Relaxed structures from a DFT study of randomly placed Si vacancies in Zr2Si (I4/mcm); 6.2 per 100 lattice sites, or 19% of the Si sites

They can include metastable forms, forms that only their symmetry keeps from distorting, and reference structures, such as a clean host or a free molecule. Many lattices were held, and may come from another functional. Learned potentials proposed many of the starting structures, and made any amorphous part.

A periodic cell (57 Si and 140 Zr atoms), relaxed in PBEsol with the lattice free:
197
Lattice="-12.9352 -6.4647 5.3181 -6.476 12.9442 -5.3203 -3.2293 -9.6974 -13.2845" pbc="T T T"
Zr -10.729 1.016 -15.978
Zr -8.695 -1.016 -15.923
Si -9.707 3.191 -14.651
Si -12.884 0.019 -14.594
Zr -4.299 -7.493 -13.338
Zr -15.102 -5.443 -13.276
Zr -8.664 -5.394 -13.256
Zr -18.399 -4.271 -13.309
Zr -5.497 -4.257 -13.33
Zr -11.873 -4.238 -13.259
Zr -20.459 -2.225 -13.315
Zr -13.915 -2.177 -13.253
Zr -17.164 -0.991 -13.279
Zr -10.705 -1.036 -13.265
Zr -15.08 1.037 -13.281
Zr -8.7 1.02 -13.296
Zr -11.848 2.197 -13.27
Zr -7.536 4.216 -13.323
Zr -10.696 5.369 -13.295
Zr -7.521 -2.167 -13.234
Si -16.163 -3.237 -11.95
Si -9.669 -9.674 -11.942
Si -9.698 -3.223 -11.867
Zr -4.285 -5.449 -10.653
Zr -21.664 -1.056 -10.655
Zr -10.687 -11.906 -10.614
Zr -13.939 -10.669 -10.627
Zr -7.429 -10.73 -10.614
Zr -5.42 -8.688 -10.606
Zr -18.414 -8.633 -10.638
Zr -11.907 -8.622 -10.618
Zr -15.153 -7.463 -10.616
Zr -8.637 -7.445 -10.631
Zr -17.233 -5.468 -10.634
Zr -10.767 -5.46 -10.614
Zr -20.47 -4.305 -10.65
Zr -13.937 -4.29 -10.644
Zr -7.45 -4.282 -10.606
Zr -18.42 -2.249 -10.631
Zr -11.942 -2.18 -10.59
Zr -5.44 -2.199 -10.635
Zr -15.117 -1.018 -10.601
Zr -8.658 -0.979 -10.591
Zr -17.188 1.017 -10.634
Zr -10.727 1.034 -10.581
Zr -13.919 2.222 -10.606
Zr -7.54 2.193 -10.563
Zr -11.898 4.281 -10.625
Zr -8.727 5.401 -10.65
Si -6.484 6.456 -9.395
Si -12.93 -12.923 -9.291
Si -16.185 -9.674 -9.284
Si -9.684 -9.683 -9.309
Si -19.447 -6.465 -9.302
Si -16.172 -3.265 -9.317
Si -9.703 -3.238 -9.335
Si -19.448 -0.004 -9.325
Si -16.154 3.254 -9.308
Si -6.434 -6.484 -9.243
Si -12.929 0.016 -9.249
Si -6.464 -0.01 -9.243
Si -9.728 3.251 -9.239
Zr -15.182 -11.939 -7.99
Zr -11.915 -10.702 -7.965
Zr -7.452 -8.728 -7.986
Zr -13.96 -8.619 -7.978
Zr -17.254 -7.47 -7.988
Zr -10.759 -7.488 -7.961
Zr -15.124 -5.472 -7.966
Zr -8.698 -5.451 -7.979
Zr -2.249 -5.444 -7.991
Zr -18.423 -4.289 -7.987
Zr -11.916 -4.303 -7.972
Zr -5.375 -4.241 -8.004
Zr -13.959 -2.241 -7.973
Zr -4.249 -1.076 -7.953
Zr -17.214 -1.039 -8.007
Zr -10.709 -1.027 -7.96
Zr -15.16 1.024 -7.969
Zr -18.411 2.218 -8
Zr -5.473 2.236 -7.966
Zr -13.937 4.324 -7.979
Zr -7.489 4.307 -7.994
Zr -8.655 7.468 -8.017
Zr -7.472 10.71 -8.012
Zr -7.486 -2.246 -7.949
Zr -8.692 1.035 -7.947
Zr -11.936 2.245 -7.928
Zr -10.762 5.489 -7.941
Si -16.207 -9.7 -6.711
Si -6.437 -6.479 -6.728
Si -16.194 -3.258 -6.66
Si -19.441 -0.019 -6.662
Si -6.47 0.002 -6.654
Si -16.165 3.253 -6.667
Si -9.69 3.272 -6.651
Si -9.686 9.704 -6.716
Si -12.949 -12.947 -6.642
Si -9.68 -9.7 -6.635
Si -12.942 -6.471 -6.561
Si -3.241 -3.258 -6.586
Si -9.703 -3.243 -6.626
Si -12.94 -0.004 -6.646
Si -12.92 6.495 -6.559
Zr -17.192 1.021 -5.362
Zr -14.03 -10.725 -5.346
Zr -11.928 -8.71 -5.301
Zr -15.192 -7.534 -5.315
Zr -8.625 -7.483 -5.338
Zr -17.234 -5.47 -5.309
Zr -10.697 -5.462 -5.29
Zr -4.288 -5.489 -5.303
Zr -7.469 -4.312 -5.326
Zr -13.973 -4.246 -5.302
Zr -18.432 -2.261 -5.348
Zr -11.915 -2.218 -5.301
Zr -5.475 -2.232 -5.304
Zr -15.168 -1.026 -5.311
Zr -8.684 -1.012 -5.3
Zr -2.219 -1.016 -5.322
Zr -10.714 1.045 -5.298
Zr -4.259 1.028 -5.321
Zr -20.431 2.215 -5.339
Zr -13.961 2.231 -5.323
Zr -7.473 2.257 -5.3
Zr -18.39 4.26 -5.34
Zr -11.899 4.268 -5.29
Zr -5.464 4.33 -5.322
Zr -15.155 5.462 -5.301
Zr -8.657 5.495 -5.327
Zr -10.669 7.553 -5.297
Zr -7.505 8.698 -5.346
Si -12.954 -6.48 -3.997
Si -16.199 -3.231 -3.987
Si -9.678 -3.237 -3.972
Si -3.244 -3.249 -3.99
Si -12.939 0.011 -3.993
Si -6.464 0.011 -3.988
Si -16.183 3.235 -3.973
Si -9.679 3.278 -3.952
Si -3.265 3.266 -3.979
Si -12.913 6.505 -3.996
Si -6.473 6.526 -4
Zr -10.702 -7.468 -2.664
Zr -15.181 -5.458 -2.66
Zr -11.915 -4.247 -2.653
Zr -13.966 -2.203 -2.659
Zr -17.255 -1 -2.676
Zr -15.173 1.005 -2.671
Zr -2.225 1.035 -2.687
Zr -18.413 2.158 -2.682
Zr -5.485 2.249 -2.663
Zr -13.944 4.282 -2.651
Zr -17.193 5.469 -2.69
Zr -10.679 5.525 -2.651
Zr -13.999 -8.7 -2.647
Zr -8.618 -5.447 -2.633
Zr -5.449 -4.291 -2.643
Zr -7.459 -2.205 -2.637
Zr -10.72 -0.998 -2.639
Zr -4.255 -1.01 -2.645
Zr -8.669 1.039 -2.647
Zr -11.92 2.235 -2.649
Zr -7.463 4.361 -2.636
Zr -4.313 5.507 -2.646
Zr -15.131 7.505 -2.633
Zr -8.613 7.552 -2.631
Zr -11.848 8.703 -2.633
Si -16.194 3.241 -1.397
Si -9.676 3.283 -1.382
Si -3.265 3.261 -1.384
Si -12.942 -6.467 -1.337
Si -16.195 -3.205 -1.329
Si -9.682 -3.22 -1.325
Si -12.942 0.022 -1.309
Si -6.455 0.026 -1.295
Si -12.911 6.485 -1.303
Zr -2.191 -1.023 -0.052
Zr -18.404 4.244 -0.067
Zr -10.709 -5.437 -0.014
Zr -13.965 -4.232 -0.014
Zr -7.452 -4.207 0.026
Zr -11.912 -2.196 0.005
Zr -5.373 -2.198 -0.01
Zr -15.197 -0.971 -0.002
Zr -8.682 -0.98 0.025
Zr -17.233 1.094 -0.015
Zr -10.718 1.106 0.005
Zr -4.218 1.059 -0.004
Zr -13.993 2.248 -0.023
Zr -7.501 2.265 0.014
Si -12.938 -6.458 1.325
Si -9.692 -3.22 1.341
Si -12.948 0.04 1.322
Zr -13.968 -2.186 2.641
Zr -11.92 -4.24 2.65
Si -12.945 -6.466 3.938

A periodic cell (57 Si and 140 Zr atoms), relaxed in PBEsol with the lattice free:
197
Lattice="-3.236 -3.2411 -13.2801 -3.2443 -16.1792 2.6515 -16.1732 3.2271 2.6579" pbc="T T T"
Si -3.241 -3.238 -12.025
Si -6.477 -6.504 -11.948
Si -9.711 -3.233 -11.898
Zr -7.568 -17.173 -10.629
Zr -8.662 -13.985 -10.618
Zr -10.682 -11.928 -10.605
Zr -7.466 -10.766 -10.591
Zr -11.855 -8.71 -10.598
Zr -5.413 -8.731 -10.62
Zr -8.679 -7.565 -10.615
Zr -10.708 -5.477 -10.595
Zr -4.234 -5.455 -10.632
Zr -7.479 -4.264 -10.605
Zr -13.96 -4.239 -10.606
Zr -11.931 -2.17 -10.634
Zr -5.414 -2.234 -10.643
Zr -15.13 -1.04 -10.619
Si -12.951 -12.965 -9.324
Si -16.205 -9.702 -9.286
Si -12.948 -6.479 -9.304
Si -6.448 -6.497 -9.306
Si -16.188 -3.248 -9.277
Si -9.717 -3.234 -9.296
Si -9.714 -16.177 -9.244
Si -9.671 -9.741 -9.232
Zr -20.418 -15.171 -7.978
Zr -14.018 -15.176 -8.003
Zr -7.474 -15.124 -7.96
Zr -17.208 -14.016 -7.982
Zr -10.728 -13.952 -7.964
Zr -8.604 -11.956 -7.965
Zr -21.649 -11.902 -7.997
Zr -15.178 -11.947 -7.972
Zr -11.924 -10.755 -7.964
Zr -5.416 -10.768 -7.966
Zr -18.444 -10.702 -7.971
Zr -20.485 -8.671 -7.985
Zr -13.973 -8.689 -7.969
Zr -7.424 -8.733 -7.957
Zr -4.24 -7.567 -7.978
Zr -17.307 -7.494 -7.962
Zr -10.722 -7.498 -7.954
Zr -15.195 -5.478 -7.952
Zr -8.675 -5.462 -7.974
Zr -18.409 -4.3 -7.962
Zr -5.391 -4.272 -7.979
Zr -11.94 -4.236 -7.963
Zr -13.973 -2.175 -7.962
Zr -7.466 -2.238 -7.97
Zr -17.226 -1.016 -7.992
Zr -10.762 -1.022 -7.966
Zr -11.948 -17.194 -7.945
Si -9.697 -16.195 -6.666
Si -9.683 -9.729 -6.662
Si -6.439 -6.484 -6.656
Si -16.192 -16.186 -6.645
Si -12.963 -12.971 -6.638
Si -19.428 -12.942 -6.648
Si -6.441 -12.936 -6.584
Si -16.207 -9.698 -6.649
Si -12.953 -6.475 -6.64
Si -16.193 -3.232 -6.641
Si -9.709 -3.233 -6.633
Si -3.218 -3.242 -6.646
Zr -21.649 -13.991 -5.356
Zr -17.23 0.98 -5.351
Zr -7.492 -17.249 -5.333
Zr -18.389 -15.178 -5.332
Zr -11.938 -15.19 -5.326
Zr -5.471 -15.193 -5.331
Zr -15.176 -14.015 -5.316
Zr -8.684 -13.981 -5.319
Zr -17.206 -11.941 -5.331
Zr -10.724 -11.934 -5.315
Zr -4.243 -11.87 -5.296
Zr -20.449 -10.702 -5.328
Zr -13.98 -10.736 -5.323
Zr -7.461 -10.716 -5.296
Zr -11.921 -8.704 -5.311
Zr -5.387 -8.693 -5.322
Zr -18.427 -8.642 -5.323
Zr -15.202 -7.47 -5.316
Zr -8.663 -7.495 -5.31
Zr -17.274 -5.451 -5.326
Zr -10.728 -5.462 -5.316
Zr -4.243 -5.438 -5.331
Zr -7.45 -4.251 -5.339
Zr -13.962 -4.247 -5.304
Zr -18.423 -2.214 -5.335
Zr -11.936 -2.168 -5.308
Zr -5.373 -2.235 -5.305
Zr -15.144 -1.014 -5.28
Zr -8.691 -1.007 -5.333
Si -9.694 -16.203 -3.985
Si -19.425 -12.968 -3.998
Si -12.959 -12.966 -3.99
Si -6.452 -12.956 -3.985
Si -16.205 -9.703 -3.999
Si -9.697 -9.717 -3.984
Si -12.947 -6.475 -3.977
Si -6.447 -6.464 -3.965
Si -16.208 -3.242 -4.001
Si -9.695 -3.222 -4.048
Si -3.241 -9.699 -3.906
Si -12.947 -0.012 -3.912
Zr -5.418 -17.235 -2.67
Zr -7.453 -15.213 -2.694
Zr -17.197 -14.033 -2.662
Zr -10.726 -13.978 -2.671
Zr -4.253 -14.046 -2.675
Zr -15.185 -11.948 -2.662
Zr -8.685 -11.94 -2.651
Zr -18.417 -10.726 -2.689
Zr -11.922 -10.738 -2.661
Zr -13.975 -8.693 -2.655
Zr -7.488 -8.685 -2.662
Zr -17.258 -7.487 -2.658
Zr -15.185 -5.454 -2.669
Zr -8.689 -5.383 -2.682
Zr -2.246 -5.381 -2.657
Zr -18.408 -4.283 -2.661
Zr -11.874 -4.246 -2.678
Zr -5.428 -4.211 -2.651
Zr -13.968 -2.24 -2.652
Zr -7.498 -2.213 -2.687
Zr -17.212 -1.011 -2.673
Zr -15.189 1.052 -2.653
Zr -14.009 -15.173 -2.628
Zr -5.455 -10.73 -2.629
Zr -10.705 -7.482 -2.646
Zr -4.233 -7.466 -2.628
Zr -1.075 -2.192 -2.591
Zr -10.694 -1.058 -2.636
Zr -4.275 -1.034 -2.627
Si -9.686 -16.209 -1.382
Si -19.425 -12.978 -1.404
Si -6.47 -12.988 -1.373
Si -6.483 -6.436 -1.382
Si -12.941 -12.964 -1.31
Si -16.206 -9.715 -1.335
Si -9.688 -9.711 -1.315
Si -3.243 -9.698 -1.295
Si -12.934 -6.461 -1.333
Si -16.205 -3.228 -1.316
Si -12.943 -0.006 -1.335
Si -3.257 -3.237 -1.247
Zr -11.876 -15.206 -0.033
Zr -5.464 -15.179 0
Zr -15.182 -13.96 0.005
Zr -8.666 -14.023 -0.031
Zr -10.685 -11.957 -0.015
Zr -17.257 -11.943 -0.018
Zr -4.304 -11.947 -0.004
Zr -7.462 -10.781 0.007
Zr -13.977 -10.737 -0.01
Zr -18.423 -8.718 0.018
Zr -11.91 -8.688 0.013
Zr -5.48 -8.632 -0.008
Zr -15.161 -7.503 -0.003
Zr -8.649 -7.468 -0.003
Zr -2.171 -7.458 -0.014
Zr -17.195 -5.463 0.001
Zr -4.305 -5.478 0.03
Zr -10.706 -5.42 0.017
Zr -7.518 -4.254 -0.013
Zr -1.022 -4.303 0.013
Zr -13.943 -4.241 -0.021
Zr -11.875 -2.216 0.032
Zr -5.487 -2.184 0.034
Zr -15.184 -0.984 -0.013
Zr -2.263 -1.003 0.03
Zr -10.697 1.015 -0.017
Zr -8.66 -1.046 0.051
Si -16.185 -3.225 1.244
Si -12.924 -12.977 1.271
Si -16.202 -9.73 1.333
Si -9.678 -9.713 1.337
Si -3.253 -9.691 1.266
Si -12.955 -6.461 1.327
Si -12.937 0 1.311
Si -9.693 -3.245 1.393
Zr -10.732 -14.017 2.63
Zr -15.138 -11.952 2.627
Zr -11.921 -10.78 2.622
Zr -13.96 -8.701 2.648
Zr -10.719 -7.476 2.649
Zr -14.018 -2.208 2.648
Zr -7.523 -15.128 2.687
Zr -17.249 -13.957 2.666
Zr -8.662 -11.958 2.66
Zr -18.425 -10.759 2.678
Zr -17.189 -7.489 2.658
Zr -15.179 -5.388 2.655
Zr -11.952 -4.245 2.673
Zr -15.161 0.988 2.653
Si -19.444 -12.947 4.05
Si -16.182 -9.72 3.971

A periodic cell (57 Si and 140 Zr atoms), relaxed in PBEsol with the lattice free:
197
Lattice="-12.9332 6.462 0.0101 3.2307 9.7079 13.2964 3.2463 9.6987 -13.2935" pbc="T T T"
Si 3.231 9.662 -11.972
Zr 1.006 10.684 -10.655
Zr -7.455 15.095 -10.657
Zr -2.255 11.917 -10.641
Zr -4.289 13.966 -10.636
Si -3.257 9.684 -9.309
Si -0.008 12.93 -9.333
Si -9.68 16.131 -9.317
Si -3.245 16.139 -9.244
Zr 1.032 8.678 -8.001
Zr -7.509 10.736 -7.963
Zr -1.028 10.711 -7.995
Zr -4.327 11.907 -7.975
Zr 2.219 11.903 -8.012
Zr -8.646 13.909 -7.983
Zr -2.229 13.916 -7.969
Zr 1.022 15.143 -7.993
Zr -7.451 17.151 -8.023
Zr -5.457 15.08 -7.937
Si 0.031 6.459 -6.705
Si -9.673 16.145 -6.706
Si -6.467 19.385 -6.698
Si -3.23 9.696 -6.64
Si -6.492 12.921 -6.566
Si 0.015 12.916 -6.642
Si -3.237 16.163 -6.636
Zr 2.214 7.504 -5.362
Zr -2.214 11.917 -5.353
Zr 1.063 4.312 -5.294
Zr -4.223 7.477 -5.312
Zr -0.968 8.646 -5.329
Zr -7.544 8.711 -5.285
Zr -5.455 10.698 -5.299
Zr 1.085 10.677 -5.342
Zr -8.716 11.902 -5.267
Zr 2.258 13.915 -5.348
Zr -4.256 13.952 -5.291
Zr -7.52 15.167 -5.292
Zr -1.002 15.155 -5.335
Zr -5.468 17.214 -5.327
Zr 1.011 17.22 -5.306
Zr -8.656 18.33 -5.348
Zr -2.172 18.394 -5.33
Zr -7.483 21.552 -5.325
Si 0.019 12.904 -4.073
Si -3.192 9.705 -4.03
Si -6.473 12.939 -3.968
Si 3.226 16.146 -3.975
Si -3.226 16.183 -4.028
Si -9.715 9.732 -3.891
Zr -4.206 5.481 -2.661
Zr -5.375 8.696 -2.671
Zr -1.009 10.75 -2.686
Zr -4.199 11.91 -2.651
Zr 4.274 13.902 -2.671
Zr -2.179 13.954 -2.705
Zr 0.982 15.091 -2.683
Zr -5.422 15.181 -2.666
Zr 5.46 17.166 -2.672
Zr -4.288 18.36 -2.662
Zr 2.152 18.366 -2.661
Zr -1.009 4.326 -2.633
Zr -8.682 7.488 -2.635
Zr -2.164 7.564 -2.635
Zr -11.941 8.695 -2.618
Zr 1.029 8.71 -2.587
Zr -7.454 10.718 -2.611
Zr 2.178 11.896 -2.64
Zr -10.761 11.973 -2.606
Zr -8.695 14.006 -2.624
Zr -7.507 17.21 -2.613
Zr -1.05 17.173 -2.625
Zr -2.191 20.366 -2.645
Zr -5.445 21.547 -2.643
Si -6.435 6.483 -1.384
Si 3.212 16.135 -1.409
Si -3.242 3.241 -1.327
Si -0.017 6.517 -1.253
Si -9.698 9.712 -1.323
Si 3.229 9.739 -1.265
Si -6.433 12.958 -1.33
Si -6.467 19.38 -1.266
Si -0.008 19.353 -1.266
Si -3.223 22.617 -1.323
Zr 2.18 13.982 -0.06
Zr -1.03 2.211 -0.001
Zr -5.459 4.294 -0.007
Zr 1.023 4.267 0.018
Zr -8.622 5.447 -0.022
Zr -2.26 5.486 0.022
Zr -10.703 7.462 0.016
Zr 2.221 7.514 0.029
Zr -4.259 7.557 -0.01
Zr -7.451 8.66 -0.006
Zr -1.041 8.764 0.021
Zr -5.385 10.728 0.016
Zr 1 10.808 0.008
Zr -8.653 11.922 0.007
Zr -2.209 11.925 0.043
Zr -4.186 13.951 -0.011
Zr -1.009 15.102 0.015
Zr -7.458 15.175 0.027
Zr 1.026 17.107 0.011
Zr -5.386 17.172 0.016
Zr -2.217 18.292 0.002
Zr 4.234 18.308 -0.029
Zr -8.716 18.439 0.039
Zr -4.234 20.389 0.001
Zr 2.227 20.397 0.013
Zr -7.555 21.601 0
Zr -1 21.604 -0.005
Zr -5.465 23.617 -0.019
Si -3.258 3.237 1.334
Si -0.01 6.503 1.318
Si -9.675 9.692 1.339
Si 3.223 9.743 1.322
Si -6.431 12.96 1.333
Si -3.191 16.125 1.332
Si -6.458 19.405 1.346
Si -0.009 19.362 1.322
Si -3.214 22.633 1.268
Si -3.224 9.727 1.403
Zr -4.324 5.458 2.649
Zr -11.91 8.663 2.641
Zr -2.11 13.968 2.647
Zr -4.219 18.328 2.647
Zr -2.235 20.43 2.647
Zr -5.396 21.632 2.644
Zr -1.024 4.262 2.654
Zr -8.65 7.452 2.662
Zr -2.23 7.487 2.678
Zr -5.454 8.632 2.674
Zr 1.007 8.728 2.666
Zr -7.446 10.718 2.654
Zr -1.002 10.814 2.672
Zr -10.707 11.928 2.662
Zr -4.213 11.974 2.665
Zr 2.191 11.958 2.696
Zr -8.665 13.974 2.67
Zr 4.231 13.99 2.651
Zr 1.038 15.116 2.686
Zr -5.365 15.163 2.682
Zr -1.027 17.148 2.673
Zr -7.463 17.175 2.663
Zr 5.426 17.154 2.666
Zr 2.208 18.315 2.678
Si -6.436 19.406 3.921
Si 0.005 6.484 3.982
Si -9.686 9.694 3.982
Si -3.229 9.728 3.977
Si 3.242 9.732 3.996
Si -6.441 12.959 3.998
Si 0.008 12.966 4.09
Si 3.239 16.147 4.052
Zr 1.012 4.251 5.296
Zr -4.252 7.487 5.314
Zr 2.219 7.499 5.334
Zr -7.478 8.677 5.318
Zr -1.01 8.699 5.309
Zr -5.449 10.731 5.323
Zr -8.673 11.925 5.308
Zr -2.224 11.947 5.348
Zr -7.447 15.187 5.337
Zr -5.408 17.243 5.341
Zr 0.998 17.177 5.32
Zr -8.6 18.398 5.33
Zr -2.25 18.378 5.346
Zr -7.437 21.559 5.338
Zr 1.033 10.734 5.355
Zr 2.247 13.929 5.353
Zr -4.239 14.013 5.354
Zr -1.057 15.176 5.376
Si -3.227 9.704 6.605
Si -0.013 6.47 6.653
Si -6.458 12.936 6.665
Si 0.009 12.953 6.674
Si -9.676 16.187 6.678
Si -3.246 16.197 6.732
Zr 1 8.692 7.976
Zr -7.511 10.691 7.968
Zr -1.055 10.727 7.989
Zr -4.249 11.88 7.968
Zr 2.249 11.957 7.999
Zr -8.693 13.932 7.989
Zr -2.218 13.948 8.006
Zr -5.465 15.164 8.012
Zr 1.085 15.164 8
Zr -7.47 17.256 8.011
Si -6.468 12.901 9.32
Si 0.007 12.941 9.33
Si -9.697 16.171 9.316
Si -3.23 16.192 9.326
Zr -4.237 13.931 10.638
Zr -7.491 15.136 10.64
Zr 0.999 10.706 10.655
Zr -2.222 11.861 10.671
Si 3.221 9.693 11.974
